Computed properties of Mg2TaPt3 (P-3m1)

This crystal was derived from Mg2TaRh3 (P-3m1; itself a constructed crystal) by replacing Rh by Pt.

How was it computed?
We optimised the atoms and lattice with plane-wave r2SCAN in our DFT code, keeping the symmetry. For comparison we relaxed it with PBEsol (our DFT code).

Computing times, on virtual CPUs of a shared AMD EPYC server
Method | k-points | One run
r2SCAN (our DFT code) | 10×10×7 | 39 s on 1 CPU
PBEsol (our DFT code) | 10×10×7 | 31 s on 1 CPU
LAK (VASP) | 10×10×7 | not given
OFR2 (VASP) | 10×10×7 | not given
HSE06 (our DFT code) | 8×8×6 | 35 s on 6 CPUs
One run is the wall time to compute the 6-atom cell from scratch, at fixed geometry with those k-points, plus any analysis of its bands, orbitals and charges, which differs between methods.

The plasma energy is the unscreened one, from the bands' slopes on the Fermi surface, which was sampled on a fine grid of its own, and not on the k-mesh. It is not the plasmon's energy, which is shifted by transitions between bands. Among metals that have been measured, Drude fits to optical data mostly come within 10% of such values for simple and noble metals. They are up to about 40% lower for transition metals and their compounds, and lower still for strongly correlated ones. The mean over directions is a root mean square. Spin-orbit coupling can matter with Pt and Ta: in tests on metals with 5d elements, it lowered the plasma energy by 5% typically and 17% at most. The product ρλ of resistivity and mean free path follows from the Fermi surface alone, which was sampled on a fine grid of its own, and not on the k-mesh. It assumes one mean free path λ for all electrons, and gives neither ρ nor λ by itself. The smaller it is, the less resistivity a thin film's or wire's surfaces add. As a guide to real films it is rough: among metals that have been measured, fits to resistivity against thickness match it for some, and are larger for most, at times tenfold. The mean over directions is a harmonic one. Spin-orbit coupling can matter with Pt and Ta: in tests on W and Pt, it raised ρλ by 10 to 25%.

Where are the atoms?
The crystal is trigonal (P-3m1). Its primitive cell in JSON:
{"lattice_angstrom": [[4.5346, 0.0, 0.0], [-2.2673, 3.927, 0.0], [0.0, 0.0, 5.4994]], "species": ["Mg", "Mg", "Pt", "Pt", "Pt", "Ta"], "fractional": [[0.3333, 0.6667, 0.3582], [0.6667, 0.3333, 0.6418], [0.0, 0.0, 0.5], [0.3333, 0.6667, 0.8736], [0.6667, 0.3333, 0.1264], [0.0, 0.0, 0.0]]}

What does the calculation predict?
Property | r2SCAN | PBEsol
Formation energy (eV/atom) | −0.783 | −0.700
Volume per atom (Å³) | 16.32 | 16.13
Drude plasma energy (mean over directions), in eV | 5.24 | 5.06
Resistivity times mean free path, ρλ (mean over directions), in 10⁻¹⁶ Ω m² | 11.4 | 11.3

It has no band gap in r2SCAN, and the states at the Fermi level are mainly Ta d and Pt d. It has none in HSE06 either.

What is known of its stability?
At 0 K, PBEsol finds an imaginary vibration in a supercell of 192 atoms, which may only come from too few k-points, though PBEsol in the program VASP finds no imaginary vibration at the zone centre.